Relaxed structures from a DFT study of ZnMe2 adsorbed on bare Co(0001)

They can include metastable forms and reference structures, such as a clean host or a free molecule. Learned potentials proposed many of the starting structures, and made any amorphous part.

A slab (C2Co64H6Zn, net moment 115.2 μB), relaxed in r2SCAN+rVV10 with the first 32 atoms held:
73
Lattice="9.8533 0 0 -4.9267 8.5332 0 0 0 27" pbc="T T F"
Co 0 1.422 5
Co 2.463 1.422 5
Co 4.927 1.422 5
Co 7.39 1.422 5
Co -1.232 3.555 5
Co 1.232 3.555 5
Co 3.695 3.555 5
Co 6.158 3.555 5
Co -2.463 5.689 5
Co 0 5.689 5
Co 2.463 5.689 5
Co 4.927 5.689 5
Co -3.695 7.822 5
Co -1.232 7.822 5
Co 1.232 7.822 5
Co 3.695 7.822 5
Co 1.232 0.711 7.001
Co 3.695 0.711 7.001
Co 6.158 0.711 7.001
Co 8.622 0.711 7.001
Co 0 2.844 7.001
Co 2.463 2.844 7.001
Co 4.927 2.844 7.001
Co 7.39 2.844 7.001
Co -1.232 4.978 7.001
Co 1.232 4.978 7.001
Co 3.695 4.978 7.001
Co 6.158 4.978 7.001
Co -2.463 7.111 7.001
Co 0 7.111 7.001
Co 2.463 7.111 7.001
Co 4.927 7.111 7.001
Co -0.042 1.446 9.053
Co 2.422 1.447 9.059
Co 4.885 1.456 9.07
Co 7.347 1.458 9.073
Co -1.284 3.575 9.073
Co 1.19 3.581 9.058
Co 3.657 3.574 9.075
Co 6.118 3.579 9.091
Co -2.513 5.708 9.069
Co -0.044 5.711 9.056
Co 2.422 5.713 9.056
Co 4.892 5.713 9.075
Co -3.737 7.845 9.059
Co -1.273 7.846 9.057
Co 1.191 7.849 9.057
Co 3.653 7.845 9.058
Co 1.199 0.73 10.994
Co 3.653 0.735 10.98
Co 6.13 0.706 10.973
Co 8.588 0.732 10.988
Co -0.035 2.863 10.988
Co 2.42 2.857 10.995
Co 4.88 2.86 11.049
Co -1.241 5.006 10.973
Co 1.194 4.986 10.984
Co 3.634 5.013 10.971
Co 6.122 5.011 11.049
Co -2.505 7.136 10.979
Co -0.042 7.135 10.981
Co 2.438 7.14 10.984
Co 4.894 7.143 10.995
Co 7.368 2.857 11.07
C 6.104 3.588 12.667
Zn -0.004 1.426 13.074
H 5.211 3.083 13.088
H 6.978 3.084 13.123
H 6.095 4.614 13.087
C -0.102 1.491 15.009
H 8.729 1.302 15.341
H 0.554 0.733 15.44
H 0.212 2.474 15.366

A slab (C2Co64H6Zn, net moment 115.2 μB), relaxed in r2SCAN+rVV10 with the first 32 atoms held:
73
Lattice="9.8533 0 0 -4.9267 8.5332 0 0 0 27" pbc="T T F"
Co 0 1.422 5
Co 2.463 1.422 5
Co 4.927 1.422 5
Co 7.39 1.422 5
Co -1.232 3.555 5
Co 1.232 3.555 5
Co 3.695 3.555 5
Co 6.158 3.555 5
Co -2.463 5.689 5
Co 0 5.689 5
Co 2.463 5.689 5
Co 4.927 5.689 5
Co -3.695 7.822 5
Co -1.232 7.822 5
Co 1.232 7.822 5
Co 3.695 7.822 5
Co 1.232 0.711 7.001
Co 3.695 0.711 7.001
Co 6.158 0.711 7.001
Co 8.622 0.711 7.001
Co 0 2.844 7.001
Co 2.463 2.844 7.001
Co 4.927 2.844 7.001
Co 7.39 2.844 7.001
Co -1.232 4.978 7.001
Co 1.232 4.978 7.001
Co 3.695 4.978 7.001
Co 6.158 4.978 7.001
Co -2.463 7.111 7.001
Co 0 7.111 7.001
Co 2.463 7.111 7.001
Co 4.927 7.111 7.001
Co -0.032 1.439 9.069
Co 2.413 1.441 9.072
Co 4.886 1.444 9.061
Co 7.348 1.445 9.054
Co -1.275 3.582 9.054
Co 1.192 3.582 9.057
Co 3.653 3.578 9.058
Co 6.111 3.585 9.054
Co -2.501 5.72 9.075
Co -0.044 5.711 9.062
Co 2.418 5.714 9.059
Co 4.886 5.723 9.07
Co -3.734 7.846 9.089
Co -1.28 7.841 9.068
Co 3.662 7.841 9.072
Co 1.188 7.85 9.06
Co 3.685 0.748 10.969
Co 6.134 0.734 11.003
Co 8.56 0.747 10.982
Co -0.031 2.866 10.986
Co 2.42 2.866 10.982
Co 4.89 2.869 10.987
Co 7.352 2.872 10.989
Co -1.266 4.984 10.998
Co 1.194 4.993 10.985
Co 3.658 5.001 10.979
Co 6.123 4.966 10.972
Co -2.489 7.124 11.049
Co -0.033 7.128 10.974
Co 2.432 7.134 10.979
Co 1.19 0.745 11.065
Co 4.881 7.132 11.052
C -3.706 7.817 12.669
H 1.24 0.293 13.123
Zn 8.539 2.236 13.06
H -2.828 7.284 13.087
H 5.257 7.311 13.093
C -1.174 2.083 14.988
H 8.76 1.033 15.276
H -0.292 2.618 15.344
H 7.792 2.508 15.46

A slab (C2Co64H6Zn, net moment 115.3 μB), relaxed in r2SCAN+rVV10 with the first 32 atoms held:
73
Lattice="9.8533 0 0 -4.9267 8.5332 0 0 0 27" pbc="T T F"
Co 0 1.422 5
Co 2.463 1.422 5
Co 4.927 1.422 5
Co 7.39 1.422 5
Co -1.232 3.555 5
Co 1.232 3.555 5
Co 3.695 3.555 5
Co 6.158 3.555 5
Co -2.463 5.689 5
Co 0 5.689 5
Co 2.463 5.689 5
Co 4.927 5.689 5
Co -3.695 7.822 5
Co -1.232 7.822 5
Co 1.232 7.822 5
Co 3.695 7.822 5
Co 1.232 0.711 7.001
Co 3.695 0.711 7.001
Co 6.158 0.711 7.001
Co 8.622 0.711 7.001
Co 0 2.844 7.001
Co 2.463 2.844 7.001
Co 4.927 2.844 7.001
Co 7.39 2.844 7.001
Co -1.232 4.978 7.001
Co 1.232 4.978 7.001
Co 3.695 4.978 7.001
Co 6.158 4.978 7.001
Co -2.463 7.111 7.001
Co 0 7.111 7.001
Co 2.463 7.111 7.001
Co 4.927 7.111 7.001
Co -0.042 1.445 9.092
Co 2.417 1.44 9.077
Co 4.881 1.449 9.059
Co 7.358 1.443 9.068
Co -1.267 3.576 9.069
Co 1.182 3.579 9.075
Co 3.651 3.579 9.056
Co 6.117 3.578 9.056
Co -2.507 5.714 9.057
Co -0.042 5.714 9.059
Co 2.422 5.71 9.059
Co 4.884 5.716 9.056
Co -1.276 7.848 9.062
Co 1.189 7.846 9.052
Co -3.736 7.855 9.071
Co 3.656 7.857 9.071
Co 3.666 0.725 10.996
Co 6.12 0.731 10.983
Co -0.039 2.876 11.049
Co 2.453 2.88 10.973
Co 4.892 2.853 10.986
Co 7.327 2.872 10.969
Co -1.26 5.004 10.977
Co 1.192 5.008 10.995
Co 3.649 5.006 10.984
Co 6.127 5.002 10.981
Co -2.492 7.134 10.98
Co -0.035 7.133 10.996
Co 2.426 7.131 10.989
Co 4.885 7.105 10.972
Co 1.204 0.725 11.056
Co 8.569 0.723 11.066
C -0.016 1.454 12.667
H 0.876 0.952 13.094
H 8.962 0.95 13.121
H -0.011 2.482 13.085
Zn 1.192 7.854 13.072
C 1.309 7.923 15.006
H 6.26 0.428 15.342
H 2.215 7.418 15.345
H 0.443 7.429 15.45

A slab (C2Co64H6Zn, net moment 115.3 μB), relaxed in r2SCAN+rVV10 with the first 32 atoms held:
73
Lattice="9.8533 0 0 -4.9267 8.5332 0 0 0 27" pbc="T T F"
Co 0 1.422 5
Co 2.463 1.422 5
Co 4.927 1.422 5
Co 7.39 1.422 5
Co -1.232 3.555 5
Co 1.232 3.555 5
Co 3.695 3.555 5
Co 6.158 3.555 5
Co -2.463 5.689 5
Co 0 5.689 5
Co 2.463 5.689 5
Co 4.927 5.689 5
Co -3.695 7.822 5
Co -1.232 7.822 5
Co 1.232 7.822 5
Co 3.695 7.822 5
Co 1.232 0.711 7.001
Co 3.695 0.711 7.001
Co 6.158 0.711 7.001
Co 8.622 0.711 7.001
Co 0 2.844 7.001
Co 2.463 2.844 7.001
Co 4.927 2.844 7.001
Co 7.39 2.844 7.001
Co -1.232 4.978 7.001
Co 1.232 4.978 7.001
Co 3.695 4.978 7.001
Co 6.158 4.978 7.001
Co -2.463 7.111 7.001
Co 0 7.111 7.001
Co 2.463 7.111 7.001
Co 4.927 7.111 7.001
Co -0.04 1.447 9.056
Co 2.429 1.44 9.069
Co 4.877 1.439 9.071
Co 7.345 1.446 9.056
Co -1.274 3.582 9.057
Co 1.185 3.582 9.059
Co 3.653 3.581 9.052
Co 6.119 3.58 9.059
Co -2.508 5.72 9.075
Co -0.038 5.72 9.077
Co 2.419 5.714 9.061
Co 4.884 5.713 9.059
Co -3.73 7.843 9.069
Co -1.272 7.847 9.092
Co 1.183 7.841 9.072
Co 3.652 7.847 9.057
Co 8.585 0.726 10.981
Co 1.176 0.752 10.97
Co 6.142 0.751 10.973
Co -0.025 2.871 10.986
Co 2.428 2.868 10.985
Co 4.891 2.867 10.989
Co 7.342 2.87 10.984
Co -1.267 4.969 10.973
Co 1.205 4.996 10.995
Co 3.659 4.998 10.995
Co 6.112 4.997 10.995
Co -2.51 7.129 11.049
Co 2.429 7.125 10.98
Co 4.89 7.123 10.977
Co 3.658 0.751 11.066
Co -0.026 7.128 11.056
C -1.268 7.819 12.667
H 3.658 0.296 13.12
Zn 3.653 3.58 13.073
H -2.155 7.302 13.085
H -0.387 7.298 13.094
C 3.655 3.47 15.008
H 4.343 2.691 15.341
H 2.652 3.238 15.371
H 3.973 4.424 15.433

A slab (C2Co64H6Zn, net moment 115.2 μB), relaxed in r2SCAN+rVV10 with the first 32 atoms held:
73
Lattice="9.8533 0 0 -4.9267 8.5332 0 0 0 27" pbc="T T F"
Co 0 1.422 5
Co 2.463 1.422 5
Co 4.927 1.422 5
Co 7.39 1.422 5
Co -1.232 3.555 5
Co 1.232 3.555 5
Co 3.695 3.555 5
Co 6.158 3.555 5
Co -2.463 5.689 5
Co 0 5.689 5
Co 2.463 5.689 5
Co 4.927 5.689 5
Co -3.695 7.822 5
Co -1.232 7.822 5
Co 1.232 7.822 5
Co 3.695 7.822 5
Co 1.232 0.711 7.001
Co 3.695 0.711 7.001
Co 6.158 0.711 7.001
Co 8.622 0.711 7.001
Co 0 2.844 7.001
Co 2.463 2.844 7.001
Co 4.927 2.844 7.001
Co 7.39 2.844 7.001
Co -1.232 4.978 7.001
Co 1.232 4.978 7.001
Co 3.695 4.978 7.001
Co 6.158 4.978 7.001
Co -2.463 7.111 7.001
Co 0 7.111 7.001
Co 2.463 7.111 7.001
Co 4.927 7.111 7.001
Co -0.032 1.439 9.069
Co 2.412 1.44 9.072
Co 4.886 1.444 9.061
Co 7.348 1.445 9.054
Co -1.275 3.581 9.054
Co 1.192 3.582 9.057
Co 3.653 3.578 9.058
Co 6.111 3.585 9.054
Co -2.501 5.72 9.075
Co -0.044 5.711 9.062
Co 2.418 5.713 9.059
Co 4.886 5.723 9.07
Co -3.735 7.846 9.089
Co -1.28 7.841 9.068
Co 1.188 7.85 9.06
Co 3.662 7.841 9.071
Co 3.685 0.748 10.969
Co 6.134 0.734 11.003
Co 8.56 0.747 10.981
Co -0.031 2.866 10.985
Co 2.421 2.865 10.982
Co 4.89 2.869 10.987
Co 7.353 2.872 10.99
Co -1.266 4.983 10.998
Co 1.194 4.993 10.985
Co 3.658 5 10.979
Co 6.123 4.966 10.972
Co -2.489 7.123 11.049
Co -0.033 7.128 10.974
Co 2.432 7.134 10.979
Co 1.19 0.745 11.065
Co 4.881 7.132 11.052
C -3.707 7.818 12.669
H 1.237 0.293 13.124
Zn 8.544 2.236 13.06
H -2.828 7.284 13.087
H 5.256 7.31 13.092
C -1.159 2.088 14.987
H 8.681 1.038 15.286
H -0.227 2.542 15.326
H 7.857 2.599 15.467

A slab (C2Co64H6Zn, net moment 115.2 μB), relaxed in r2SCAN+rVV10 with the first 32 atoms held:
73
Lattice="9.8533 0 0 -4.9267 8.5332 0 0 0 27" pbc="T T F"
Co 0 1.422 5
Co 2.463 1.422 5
Co 4.927 1.422 5
Co 7.39 1.422 5
Co -1.232 3.555 5
Co 1.232 3.555 5
Co 3.695 3.555 5
Co 6.158 3.555 5
Co -2.463 5.689 5
Co 0 5.689 5
Co 2.463 5.689 5
Co 4.927 5.689 5
Co -3.695 7.822 5
Co -1.232 7.822 5
Co 1.232 7.822 5
Co 3.695 7.822 5
Co 1.232 0.711 7.001
Co 3.695 0.711 7.001
Co 6.158 0.711 7.001
Co 8.622 0.711 7.001
Co 0 2.844 7.001
Co 2.463 2.844 7.001
Co 4.927 2.844 7.001
Co 7.39 2.844 7.001
Co -1.232 4.978 7.001
Co 1.232 4.978 7.001
Co 3.695 4.978 7.001
Co 6.158 4.978 7.001
Co -2.463 7.111 7.001
Co 0 7.111 7.001
Co 2.463 7.111 7.001
Co 4.927 7.111 7.001
Co -1.278 7.847 9.048
Co -0.038 1.449 9.091
Co 2.417 1.447 9.092
Co 4.884 1.448 9.058
Co 7.344 1.45 9.057
Co -1.263 3.578 9.078
Co 1.19 3.575 9.085
Co 3.642 3.572 9.071
Co 6.114 3.583 9.058
Co -2.507 5.711 9.059
Co -0.045 5.71 9.051
Co 2.422 5.713 9.051
Co 4.886 5.714 9.059
Co 1.194 7.849 9.06
Co 3.656 7.847 9.051
Co -3.739 7.862 9.073
Co 3.696 0.709 10.988
Co 6.117 0.727 10.999
Co 8.55 0.712 10.971
Co 4.884 2.86 10.978
Co 7.356 2.87 10.979
Co -1.268 5.008 10.997
Co 1.191 5.042 10.968
Co 3.66 4.994 10.975
Co 6.127 5.004 10.985
Co -2.503 7.134 10.986
Co -0.033 7.127 10.987
Co 2.426 7.13 10.981
Co 4.902 7.137 10.981
Co 1.2 0.738 11.071
Co -0.032 2.867 11.056
Co 2.423 2.855 11.055
C 1.174 2.178 12.67
H 1.157 1.164 13.119
H 0.292 2.707 13.089
H 2.063 2.685 13.097
Zn -1.214 7.722 13.071
C -1.353 7.819 15.002
H 3.602 0.325 15.333
H -2.29 7.366 15.332
H -0.521 7.282 15.46

A slab (C2Co64H6Zn, net moment 115.2 μB), relaxed in r2SCAN+rVV10 with the first 32 atoms held:
73
Lattice="9.8533 0 0 -4.9267 8.5332 0 0 0 27" pbc="T T F"
Co 0 1.422 5
Co 2.463 1.422 5
Co 4.927 1.422 5
Co 7.39 1.422 5
Co -1.232 3.555 5
Co 1.232 3.555 5
Co 3.695 3.555 5
Co 6.158 3.555 5
Co -2.463 5.689 5
Co 0 5.689 5
Co 2.463 5.689 5
Co 4.927 5.689 5
Co -3.695 7.822 5
Co -1.232 7.822 5
Co 1.232 7.822 5
Co 3.695 7.822 5
Co 1.232 0.711 7.001
Co 3.695 0.711 7.001
Co 6.158 0.711 7.001
Co 8.622 0.711 7.001
Co 0 2.844 7.001
Co 2.463 2.844 7.001
Co 4.927 2.844 7.001
Co 7.39 2.844 7.001
Co -1.232 4.978 7.001
Co 1.232 4.978 7.001
Co 3.695 4.978 7.001
Co 6.158 4.978 7.001
Co -2.463 7.111 7.001
Co 0 7.111 7.001
Co 2.463 7.111 7.001
Co 4.927 7.111 7.001
Co -0.053 1.442 9.073
Co 2.422 1.448 9.058
Co 4.888 1.44 9.075
Co 7.349 1.446 9.092
Co -1.282 3.575 9.069
Co 1.187 3.578 9.056
Co 3.654 3.579 9.056
Co 6.123 3.58 9.075
Co -2.505 5.712 9.059
Co -0.042 5.713 9.057
Co 2.422 5.716 9.057
Co 4.884 5.712 9.058
Co -3.737 7.846 9.053
Co -1.273 7.847 9.059
Co 1.19 7.856 9.069
Co 3.652 7.858 9.073
Co 1.197 0.73 10.987
Co 3.652 0.723 10.995
Co 6.112 0.726 11.049
Co -0.009 2.872 10.973
Co 2.425 2.853 10.984
Co 4.866 2.88 10.971
Co 7.354 2.877 11.049
Co -1.274 5.003 10.979
Co 1.19 5.002 10.981
Co 3.669 5.006 10.984
Co 6.126 5.009 10.995
Co -2.497 7.13 10.996
Co -0.043 7.135 10.98
Co 2.434 7.105 10.973
Co 4.893 7.132 10.988
Co 8.6 0.724 11.07
C 7.338 1.452 12.668
H 6.444 0.947 13.088
H 8.211 0.949 13.125
H 7.327 2.479 13.088
Zn -3.706 7.832 13.074
C -3.816 7.898 15.008
H 5.093 7.467 15.346
H 1.173 0.399 15.353
H -2.994 7.33 15.448

A slab (C2Co64H6Zn, net moment 115.2 μB), relaxed in r2SCAN+rVV10 with the first 32 atoms held:
73
Lattice="9.8533 0 0 -4.9267 8.5332 0 0 0 27" pbc="T T F"
Co 0 1.422 5
Co 2.463 1.422 5
Co 4.927 1.422 5
Co 7.39 1.422 5
Co -1.232 3.555 5
Co 1.232 3.555 5
Co 3.695 3.555 5
Co 6.158 3.555 5
Co -2.463 5.689 5
Co 0 5.689 5
Co 2.463 5.689 5
Co 4.927 5.689 5
Co -3.695 7.822 5
Co -1.232 7.822 5
Co 1.232 7.822 5
Co 3.695 7.822 5
Co 1.232 0.711 7.001
Co 3.695 0.711 7.001
Co 6.158 0.711 7.001
Co 8.622 0.711 7.001
Co 0 2.844 7.001
Co 2.463 2.844 7.001
Co 4.927 2.844 7.001
Co 7.39 2.844 7.001
Co -1.232 4.978 7.001
Co 1.232 4.978 7.001
Co 3.695 4.978 7.001
Co 6.158 4.978 7.001
Co -2.463 7.111 7.001
Co 0 7.111 7.001
Co 2.463 7.111 7.001
Co 4.927 7.111 7.001
Co 3.654 7.849 9.047
Co -0.028 1.438 9.072
Co 2.421 1.441 9.09
Co 4.878 1.438 9.078
Co 7.344 1.45 9.06
Co -1.276 3.578 9.057
Co 1.186 3.578 9.051
Co 3.656 3.581 9.058
Co 6.117 3.58 9.058
Co -2.505 5.726 9.071
Co -0.045 5.712 9.052
Co 2.421 5.709 9.06
Co 4.886 5.711 9.056
Co -3.732 7.849 9.089
Co -1.276 7.848 9.086
Co 1.186 7.852 9.053
Co 6.127 0.728 10.998
Co 8.585 0.733 10.987
Co -0.039 2.851 10.975
Co 2.426 2.906 10.97
Co 4.892 2.861 10.982
Co 7.354 2.86 10.987
Co -1.273 5.001 10.974
Co 1.196 5.001 10.981
Co 3.658 5.007 11
Co 6.121 5.006 10.979
Co 0.003 7.113 10.97
Co 2.422 7.135 10.986
Co 4.856 7.11 10.984
Co 1.199 0.724 11.072
Co 3.658 0.728 11.054
Co -2.505 7.14 11.054
C 2.448 0.026 12.669
H 1.579 0.549 13.12
H 3.348 0.528 13.083
H -2.481 7.538 13.1
Zn 3.554 7.823 13.069
C 3.753 7.892 14.996
H 8.911 0.378 15.312
H 4.559 7.228 15.315
H 2.826 7.576 15.476

A slab (C2Co64H6Zn, net moment 115.9 μB), relaxed in r2SCAN+rVV10 with the first 32 atoms held:
73
Lattice="9.8533 0 0 -4.9267 8.5332 0 0 0 27" pbc="T T F"
Co 0 1.422 5
Co 2.463 1.422 5
Co 4.927 1.422 5
Co 7.39 1.422 5
Co -1.232 3.555 5
Co 1.232 3.555 5
Co 3.695 3.555 5
Co 6.158 3.555 5
Co -2.463 5.689 5
Co 0 5.689 5
Co 2.463 5.689 5
Co 4.927 5.689 5
Co -3.695 7.822 5
Co -1.232 7.822 5
Co 1.232 7.822 5
Co 3.695 7.822 5
Co 1.232 0.711 7.001
Co 3.695 0.711 7.001
Co 6.158 0.711 7.001
Co 8.622 0.711 7.001
Co 0 2.844 7.001
Co 2.463 2.844 7.001
Co 4.927 2.844 7.001
Co 7.39 2.844 7.001
Co -1.232 4.978 7.001
Co 1.232 4.978 7.001
Co 3.695 4.978 7.001
Co 6.158 4.978 7.001
Co -2.463 7.111 7.001
Co 0 7.111 7.001
Co 2.463 7.111 7.001
Co 4.927 7.111 7.001
Co -1.265 3.582 9.049
Co 3.639 3.581 9.046
Co -1.267 7.849 9.04
Co -3.737 7.858 9.034
Co 3.644 7.851 9.042
Co -0.037 1.445 9.075
Co 2.411 1.444 9.074
Co 4.883 1.456 9.053
Co 7.346 1.455 9.055
Co 1.188 3.581 9.061
Co 6.115 3.608 9.102
Co -2.531 5.691 9.093
Co -0.047 5.716 9.052
Co 2.422 5.716 9.053
Co 4.909 5.692 9.088
Co 1.188 7.852 9.069
Co -2.474 7.13 10.945
Co 4.867 7.129 10.942
Co 1.195 0.693 11.036
Co 3.66 0.73 10.983
Co 6.122 0.742 10.988
Co 8.584 0.731 10.985
Co -0.04 2.862 10.985
Co 2.431 2.862 10.984
Co 4.886 2.877 10.974
Co 7.358 2.878 10.975
Co -1.265 5.005 10.988
Co 1.196 4.997 10.98
Co 3.656 5.006 10.984
Co -0.043 7.132 10.987
Co 2.434 7.133 10.988
Co 6.121 5.074 11.465
H 6.106 3.927 13.121
Zn -3.728 7.089 13.121
C 6.12 4.965 13.532
H -2.831 5.023 14.145
H 5.223 5.043 14.151
H 1.212 0.814 14.321
C -3.713 8.307 14.645
H -2.818 8.127 15.245
H -4.594 8.13 15.266

A slab (C2Co64H6Zn, net moment 103.4 μB), relaxed in rev-vdW-DF2 with the first 32 atoms held:
73
Lattice="9.8918 0 0 -4.9459 8.5665 0 0 0 27.1053" pbc="T T F"
Co 0 1.428 5.019
Co 2.473 1.428 5.019
Co 4.946 1.428 5.019
Co 7.419 1.428 5.019
Co -1.237 3.569 5.019
Co 1.237 3.569 5.019
Co 3.709 3.569 5.019
Co 6.182 3.569 5.019
Co -2.473 5.711 5.019
Co 0 5.711 5.019
Co 2.473 5.711 5.019
Co 4.946 5.711 5.019
Co -3.709 7.853 5.019
Co -1.237 7.853 5.019
Co 1.237 7.853 5.019
Co 3.709 7.853 5.019
Co 1.237 0.714 7.028
Co 3.709 0.714 7.028
Co 6.182 0.714 7.028
Co 8.656 0.714 7.028
Co 0 2.855 7.028
Co 2.473 2.855 7.028
Co 4.946 2.855 7.028
Co 7.419 2.855 7.028
Co -1.237 4.997 7.028
Co 1.237 4.997 7.028
Co 3.709 4.997 7.028
Co 6.182 4.997 7.028
Co -2.473 7.139 7.028
Co 0 7.139 7.028
Co 2.473 7.139 7.028
Co 4.946 7.139 7.028
Co 0.005 1.426 9.06
Co 2.483 1.425 9.061
Co 4.95 1.43 9.078
Co 7.429 1.428 9.078
Co -1.233 3.562 9.072
Co 1.245 3.565 9.066
Co 3.721 3.562 9.073
Co 6.19 3.566 9.091
Co -2.473 5.702 9.071
Co 0.008 5.707 9.063
Co 2.481 5.707 9.065
Co 4.959 5.703 9.071
Co -3.702 7.85 9.063
Co -1.226 7.85 9.063
Co 1.244 7.848 9.062
Co 3.714 7.849 9.063
Co 1.243 0.717 11.008
Co 3.704 0.707 11.018
Co 6.188 0.683 10.996
Co 8.673 0.706 11.018
Co 0.008 2.845 11.005
Co 2.476 2.846 11.006
Co -1.212 5.012 10.995
Co 1.242 4.991 11.009
Co 3.694 5.012 10.997
Co -2.469 7.138 11.006
Co -0.003 7.138 11.009
Co 2.486 7.138 11.01
Co 4.951 7.138 11.007
Co 7.431 2.85 11.066
Co 4.944 2.852 11.066
Co 6.186 5.003 11.076
C 6.19 3.545 12.665
H 5.301 3.019 13.095
H 7.085 3.019 13.084
H 6.193 4.562 13.124
Zn -3.71 7.908 13.107
C -3.701 7.777 15.059
H 5.356 7.144 15.391
H -2.753 7.338 15.396
H 1.134 0.213 15.495

A slab (C2Co64H6Zn, net moment 105.5 μB), relaxed in vdW-DF2 with the first 32 atoms held:
73
Lattice="10.2031 0 0 -5.1016 8.8362 0 0 0 27.9585" pbc="T T F"
Co 0 1.472 5.178
Co 2.55 1.472 5.178
Co 5.102 1.472 5.178
Co 7.652 1.472 5.178
Co -1.276 3.681 5.178
Co 1.276 3.681 5.178
Co 3.826 3.681 5.178
Co 6.377 3.681 5.178
Co -2.55 5.891 5.178
Co 0 5.891 5.178
Co 2.55 5.891 5.178
Co 5.102 5.891 5.178
Co -3.826 8.1 5.178
Co -1.276 8.1 5.178
Co 1.276 8.1 5.178
Co 3.826 8.1 5.178
Co 1.276 0.736 7.249
Co 3.826 0.736 7.249
Co 6.377 0.736 7.249
Co 8.928 0.736 7.249
Co 0 2.945 7.249
Co 2.55 2.945 7.249
Co 5.102 2.945 7.249
Co 7.652 2.945 7.249
Co -1.276 5.155 7.249
Co 1.276 5.155 7.249
Co 3.826 5.155 7.249
Co 6.377 5.155 7.249
Co -2.55 7.363 7.249
Co 0 7.363 7.249
Co 2.55 7.363 7.249
Co 5.102 7.363 7.249
Co 2.563 1.466 9.344
Co -1.265 3.68 9.346
Co 1.285 3.68 9.347
Co 3.832 8.092 9.349
Co 0.007 1.469 9.351
Co 5.11 1.476 9.368
Co 7.661 1.463 9.352
Co 3.841 3.679 9.377
Co 6.381 3.678 9.382
Co -2.55 5.88 9.365
Co 0.011 5.888 9.354
Co 2.568 5.88 9.368
Co 5.11 5.879 9.379
Co -3.813 8.094 9.352
Co -1.264 8.093 9.355
Co 1.284 8.091 9.354
Co 2.522 2.916 11.331
Co 7.698 2.92 11.338
Co 1.281 5.149 11.35
Co -1.273 5.155 11.348
Co 2.564 7.36 11.349
Co 5.11 7.401 11.35
Co 1.285 0.738 11.366
Co 3.828 0.729 11.358
Co 6.384 0.73 11.352
Co 8.939 0.73 11.362
Co 0.009 2.937 11.35
Co 5.107 2.946 11.419
Co 6.377 5.142 11.421
Co 3.84 5.151 11.416
Co -2.545 7.362 11.366
Co 0.002 7.36 11.356
C 5.104 4.38 13.163
Zn -3.796 8.22 13.535
H 5.084 3.358 13.572
H 4.224 4.9 13.57
H 5.99 4.871 13.59
C -3.854 7.987 15.523
H 5.495 7.361 15.784
H -2.932 7.51 15.856
H 1.145 0.127 15.999

A slab (C2Co64H6Zn, net moment 103.4 μB), relaxed in rev-vdW-DF2 with the first 32 atoms held:
73
Lattice="9.8918 0 0 -4.9459 8.5665 0 0 0 27.1053" pbc="T T F"
Co 0 1.428 5.019
Co 2.473 1.428 5.019
Co 4.946 1.428 5.019
Co 7.419 1.428 5.019
Co -1.237 3.569 5.019
Co 1.237 3.569 5.019
Co 3.709 3.569 5.019
Co 6.182 3.569 5.019
Co -2.473 5.711 5.019
Co 0 5.711 5.019
Co 2.473 5.711 5.019
Co 4.946 5.711 5.019
Co -3.709 7.853 5.019
Co -1.237 7.853 5.019
Co 1.237 7.853 5.019
Co 3.709 7.853 5.019
Co 1.237 0.714 7.028
Co 3.709 0.714 7.028
Co 6.182 0.714 7.028
Co 8.656 0.714 7.028
Co 0 2.855 7.028
Co 2.473 2.855 7.028
Co 4.946 2.855 7.028
Co 7.419 2.855 7.028
Co -1.237 4.997 7.028
Co 1.237 4.997 7.028
Co 3.709 4.997 7.028
Co 6.182 4.997 7.028
Co -2.473 7.139 7.028
Co 0 7.139 7.028
Co 2.473 7.139 7.028
Co 4.946 7.139 7.028
Co 0.007 1.423 9.09
Co 2.478 1.418 9.078
Co 4.952 1.425 9.064
Co 7.433 1.42 9.071
Co -1.224 3.562 9.073
Co 1.237 3.564 9.078
Co 3.718 3.565 9.062
Co 6.19 3.564 9.064
Co -2.465 5.705 9.066
Co 0.008 5.703 9.06
Co 2.481 5.703 9.063
Co 4.953 5.706 9.063
Co -1.232 7.849 9.06
Co 1.243 7.847 9.063
Co -3.701 7.853 9.072
Co 3.718 7.857 9.071
Co 3.725 0.702 11.018
Co 6.186 0.71 11.007
Co 4.953 2.845 11.01
Co 2.502 2.866 10.996
Co 7.399 2.861 10.997
Co -1.227 4.999 11.005
Co 1.24 5.006 11.018
Co 3.708 5 11.009
Co 6.19 4.996 11.009
Co -2.459 7.137 11.005
Co 0.001 7.131 11.007
Co 2.476 7.136 11.007
Co 4.946 7.11 10.994
Co 1.248 0.705 11.065
Co 8.652 0.708 11.076
Co 0.002 2.859 11.066
C 0.025 1.433 12.664
H 0.928 0.92 13.083
H 9.037 0.922 13.124
H 0.036 2.466 13.095
Zn 1.183 7.824 13.107
C 1.296 7.881 15.059
H 6.062 0.34 15.412
H 2.294 7.554 15.382
H 0.539 7.211 15.49
